Relaxed surfaces of RhCu2GeSe4 (I-42m)

Miller indices refer to the conventional cell with roughly a = 5.6 Å, c = 11.2 Å. A slab's termination, or an adsorbate's site, needn't be the most stable one. Unless it was free, the lattice is the bulk crystal's, which may come from another functional.

A (112) slab (16 Cu, 8 Ge, 8 Rh and 32 Se atoms), relaxed in r2SCAN with the first 32 atoms held:
64
Lattice="10.4355 0 0 1.6069 10.3549 0 0 0 24.8291" pbc="T T F"
Cu 2.072 0.614 10.4
Rh 8.772 1.902 10.405
Cu 5.072 3.197 10.385
Ge 1.364 4.494 10.393
Cu 8.093 5.792 10.4
Rh 4.357 7.08 10.405
Cu 11.094 8.374 10.385
Ge 7.386 9.671 10.393
Se 4.282 1.081 11.16
Se 0.619 2.325 11.217
Se 7.269 3.693 11.175
Se 3.615 4.883 11.23
Se 10.303 6.258 11.16
Se 6.641 7.502 11.217
Se 2.855 8.871 11.175
Se 9.636 10.06 11.23
Rh 4.245 1.084 13.62
Cu 0.546 2.379 13.599
Ge 7.274 3.676 13.607
Cu 3.567 4.974 13.615
Rh 10.267 6.261 13.62
Cu 6.567 7.556 13.599
Ge 2.859 8.853 13.607
Cu 9.588 10.151 13.615
Se 10.192 0.263 14.375
Se 6.529 1.506 14.432
Se 2.743 2.875 14.39
Se 9.524 4.065 14.445
Se 5.777 5.44 14.375
Se 2.114 6.684 14.432
Se 8.764 8.052 14.39
Se 5.11 9.242 14.445
Ge 10.341 0.077 6.821
Ge 5.927 5.255 6.821
Se 2.114 0.568 7.949
Se 8.903 1.78 7.924
Se 5.1 3.136 7.941
Se 8.135 5.745 7.949
Se 4.489 6.957 7.924
Se 11.121 8.313 7.941
Cu 6.622 1.399 8.007
Cu 9.623 3.979 7.992
Se 1.506 4.333 7.99
Cu 2.208 6.576 8.007
Cu 5.208 9.157 7.992
Se 7.527 9.51 7.99
Rh 2.971 2.595 9.03
Rh 8.993 7.773 9.03
Rh 10.19 0.186 16.788
Ge 2.727 2.861 16.831
Rh 5.775 5.364 16.788
Ge 8.748 8.038 16.831
Cu 6.501 1.535 16.867
Cu 9.477 4.127 16.871
Cu 2.086 6.713 16.867
Cu 5.062 9.305 16.871
Se 8.779 1.917 17.474
Se 4.365 7.094 17.474
Se 1.281 4.575 17.639
Se 7.302 9.753 17.639
Se 1.967 0.7 17.653
Se 4.967 3.235 17.683
Se 7.988 5.878 17.653
Se 10.988 8.413 17.683

A (111) slab (24 Cu, 12 Ge, 12 Rh and 48 Se atoms), relaxed in r2SCAN with the first 40 atoms held:
96
Lattice="12.3968 0 0 -5.1531 15.0229 0 0 0 25.0899" pbc="T T F"
Se 8.153 0.649 10.451
Se 6.839 4.429 10.459
Se 5.576 8.16 10.451
Se 4.262 11.941 10.459
Cu 0.121 2.13 10.915
Cu -1.166 5.899 10.9
Cu -2.456 9.642 10.915
Cu -3.742 13.411 10.9
Se 9.397 7.362 11.348
Se 6.821 14.873 11.348
Se 10.711 3.617 11.371
Se 8.134 11.129 11.371
Ge 3.865 1.308 11.841
Ge 1.288 8.819 11.841
Rh 2.577 5.08 11.855
Rh 0 12.591 11.855
Se 1.954 2.745 12.316
Se 0.641 6.525 12.324
Se -0.622 10.256 12.316
Se -1.936 14.037 12.324
Cu 7.609 0.484 12.765
Cu 6.319 4.226 12.78
Cu 5.033 7.995 12.765
Cu 3.742 11.738 12.78
Se 5.775 1.946 13.213
Se 4.513 5.714 13.236
Se 3.199 9.458 13.213
Se 1.936 13.225 13.236
Ge 10.063 3.404 13.706
Rh 8.775 7.176 13.72
Ge 7.487 10.915 13.706
Rh 6.198 14.687 13.72
Se 9.416 1.11 14.19
Se 8.153 4.841 14.181
Se 6.839 8.621 14.19
Se 5.576 12.352 14.181
Cu 1.411 2.58 14.631
Cu 0.121 6.322 14.645
Cu -1.166 10.091 14.631
Cu -2.456 13.834 14.645
Se 9.413 3.188 7.542
Se 6.837 10.7 7.542
Ge 1.363 4.658 7.731
Se 7.967 6.886 7.657
Ge -1.213 12.169 7.731
Se 5.39 14.397 7.657
Cu 11.023 1.642 8.012
Cu 9.743 5.395 8.012
Cu 8.446 9.153 8.012
Cu 7.166 12.907 8.012
Se 0.759 2.365 8.556
Se -0.519 6.113 8.553
Se -1.818 9.877 8.556
Se -3.095 13.624 8.553
Se 3.04 5.214 9.44
Se 0.463 12.725 9.44
Se 4.358 1.469 9.468
Se 1.781 8.981 9.468
Cu 4.78 3.745 9.698
Cu 3.507 7.438 9.738
Cu 2.203 11.257 9.698
Cu 0.931 14.95 9.738
Rh 2.038 0.698 9.783
Rh -0.539 8.21 9.783
Rh 8.809 2.992 9.851
Ge 7.476 6.719 9.931
Rh 6.233 10.504 9.851
Ge 4.9 14.231 9.931
Se 1.026 0.33 14.965
Se -1.551 7.842 14.965
Se -0.497 4.011 15.115
Se -3.074 11.522 15.115
Ge 3.719 5.488 15.532
Ge 1.142 12.999 15.532
Rh 5.25 1.922 15.587
Rh 2.673 9.433 15.587
Se 3.185 3.167 16.001
Se 1.952 7.083 15.991
Se 0.609 10.678 16.001
Se -0.625 14.595 15.991
Rh 9.475 2.983 16.139
Rh 6.899 10.494 16.139
Ge 8.935 7.098 16.213
Ge 6.359 14.61 16.213
Cu 7.172 4.363 16.459
Cu 4.596 11.874 16.459
Se 7.235 2.046 16.847
Se 4.658 9.558 16.847
Cu 8.86 0.326 17.046
Cu 6.283 7.838 17.046
Se 5.418 5.735 17.16
Se 2.842 13.246 17.16
Se 10.796 1.44 17.62
Se 9.224 5.079 17.562
Se 8.22 8.952 17.62
Se 6.647 12.59 17.562

A (001) slab (8 Cu, 4 Ge, 4 Rh and 16 Se atoms), relaxed in r2SCAN:
32
Lattice="5.6115 0 0 0 11.2379 0 0 0 25.3674" pbc="T T F"
Se 4.093 1.174 8.462
Cu 5.56 2.857 8.494
Se 1.497 4.469 8.487
Se 4.093 6.793 8.462
Cu 5.56 8.476 8.494
Se 1.497 10.088 8.487
Rh 2.837 2.839 9.838
Rh 2.837 8.458 9.838
Ge 0.004 0.042 9.956
Ge 0.004 5.661 9.956
Se 1.407 1.503 11.358
Se 4.217 4.213 11.365
Se 1.407 7.122 11.358
Se 4.217 9.832 11.365
Cu 2.81 0.049 12.619
Cu 2.81 5.668 12.619
Cu 0.004 2.859 12.749
Cu 0.004 8.478 12.749
Se 4.213 1.405 14.01
Se 1.412 4.313 14.002
Se 4.213 7.024 14.01
Se 1.412 9.932 14.002
Ge 2.809 2.866 15.411
Ge 2.809 8.485 15.411
Rh 0.031 0.069 15.53
Rh 0.031 5.688 15.53
Cu 2.754 0.051 16.873
Se 1.287 1.733 16.905
Se 4.303 4.058 16.88
Cu 2.754 5.67 16.873
Se 1.287 7.352 16.905
Se 4.303 9.677 16.88

A (114) slab (20 Cu, 10 Ge, 10 Rh and 40 Se atoms, net moment 0.9 μB), relaxed in r2SCAN with the first 24 atoms held:
80
Lattice="10.4788 0 0 4.4097 14.6768 0 0 0 25.636" pbc="T T F"
Rh 0.201 0.137 11.74
Se 2.486 1.051 11.69
Ge 9.157 3.787 11.731
Se 11.415 4.704 11.687
Rh 7.645 7.476 11.74
Se 9.93 8.389 11.69
Ge 6.122 11.126 11.731
Se 8.38 12.042 11.687
Cu 6.94 0.744 12.852
Se 9.14 1.66 12.91
Cu 5.431 4.403 12.868
Se 7.643 5.303 12.894
Cu 3.906 8.082 12.852
Se 6.106 8.998 12.91
Cu 12.875 11.742 12.868
Se 4.608 12.641 12.894
Se 5.473 2.278 13.946
Se 3.988 5.963 13.949
Se 12.917 9.616 13.946
Se 11.432 13.302 13.949
Ge 3.215 1.361 13.99
Rh 1.703 5.049 13.999
Ge 10.659 8.699 13.99
Rh 9.148 12.388 13.999
Se 3.573 5.777 7.405
Se 12.499 11.818 7.533
Se 6.769 0.451 7.55
Rh 10.169 12.805 7.87
Se 9.235 10.472 8.091
Se 7.878 13.825 8.076
Se 1.804 2.83 8.219
Se 10.676 6.632 8.233
Ge 3.881 1.502 8.414
Ge 11.179 9.06 8.409
Rh 5.969 2.202 9.128
Rh 1.92 5.112 9.068
Cu 7.309 9.583 9.141
Rh 13.163 10.018 9.12
Cu 10.327 2.027 9.233
Cu 8.699 5.772 9.173
Cu 5.907 13.152 9.218
Se 8.42 3.423 9.448
Ge 4.607 6.244 9.432
Se 6.921 7.261 9.367
Ge 11.959 13.51 9.363
Se 5.326 10.862 9.465
Se 14.411 14.424 9.453
Cu 9.774 10.491 10.466
Cu 8.259 14.124 10.47
Cu 2.553 3.16 10.634
Se 4.818 4.027 10.576
Cu 11.453 6.921 10.643
Se 3.169 7.927 10.56
Se 6.084 0.39 10.749
Se 12.015 11.4 10.75
Se 1.519 2.801 15.02
Se 7.419 13.84 15.015
Se 10.643 6.508 15.144
Se 9.107 10.241 15.113
Cu 9.683 1.89 15.231
Cu 8.368 5.595 15.161
Cu 6.712 9.47 15.198
Cu 5.196 12.606 15.223
Rh 3.783 10.162 15.935
Se 8.246 3.465 16.188
Ge 4.896 6.475 16.167
Se 7.092 7.3 16.217
Ge 12.377 13.541 16.207
Se 14.508 14.478 16.249
Rh 6.089 2.542 16.311
Cu 3.185 3.653 16.271
Cu 9.185 14.383 16.294
Se 5.825 10.972 16.763
Cu 11.641 7.627 17.023
Cu 10.584 10.094 16.994
Se 3.441 8.1 17.208
Se 12.541 11.344 17.204
Se 6.572 0.39 17.442
Se 4.946 4.421 17.426
Se 10.002 8.393 18.37
